Relaxed surfaces of Pt2AlGa (P21)

Miller indices refer to the conventional cell with roughly a = 4.9 Å, b = 4.9 Å, c = 4.9 Å, beta = 90.0°. A slab's termination, or an adsorbate's site, needn't be the most stable one. Unless it was free, the lattice is the bulk crystal's, which may come from another functional.

A (100) slab with O added as an adsorbate (4 Al, 4 Ga, 1 O and 8 Pt atoms), relaxed in RPBE with the first 10 atoms held:
17
Lattice="4.9651 0 0 0 4.9821 0 0 0 22.6247" pbc="T T F"
Ga 0.551 4.181 5.907
Pt 2.972 3.287 6.053
Al 2.925 0.791 6.726
Pt 0.456 1.69 6.777
Al 1.981 3.248 8.384
Pt 4.491 4.238 8.412
Ga 4.474 1.736 9.238
Pt 2.016 0.759 9.264
Pt 2.91 3.25 10.861
Ga 0.452 4.227 10.887
Al 2.963 0.795 11.756
Pt 0.522 1.776 11.776
Pt 4.376 4.165 13.243
Al 1.923 3.287 13.646
Pt 2.305 0.687 14.205
Ga 4.56 1.734 14.292
O 1.238 2.354 15.09

A (100) slab (4 Al, 4 Ga and 8 Pt atoms), relaxed in RPBE with the first 10 atoms held:
16
Lattice="4.9651 0 0 0 4.9821 0 0 0 22.6247" pbc="T T F"
Ga 0.551 4.181 5.907
Pt 2.972 3.287 6.053
Al 2.925 0.791 6.726
Pt 0.456 1.69 6.777
Al 1.981 3.248 8.384
Pt 4.491 4.238 8.412
Ga 4.474 1.736 9.238
Pt 2.016 0.759 9.264
Pt 2.91 3.25 10.861
Ga 0.452 4.227 10.887
Al 2.943 0.76 11.745
Pt 0.433 1.747 11.71
Pt 4.47 4.166 13.343
Al 2.005 3.266 13.401
Pt 1.936 0.781 14.067
Ga 4.366 1.672 14.221

A (100) slab with CO added as an adsorbate (4 Al, 1 C, 4 Ga, 1 O and 8 Pt atoms), relaxed in RPBE with the first 10 atoms held:
18
Lattice="4.9651 0 0 0 4.9821 0 0 0 22.6247" pbc="T T F"
Ga 0.551 4.181 5.907
Pt 2.972 3.287 6.053
Al 2.925 0.791 6.726
Pt 0.456 1.69 6.777
Al 1.981 3.248 8.384
Pt 4.491 4.238 8.412
Ga 4.474 1.736 9.238
Pt 2.016 0.759 9.264
Pt 2.91 3.25 10.861
Ga 0.452 4.227 10.887
Al 2.89 0.789 11.768
Pt 0.48 1.747 11.793
Pt 4.372 4.28 13.288
Al 1.924 3.38 13.41
Ga 4.264 1.813 14.161
Pt 1.777 0.888 14.323
C 1.759 0.715 16.233
O 1.82 0.597 17.383
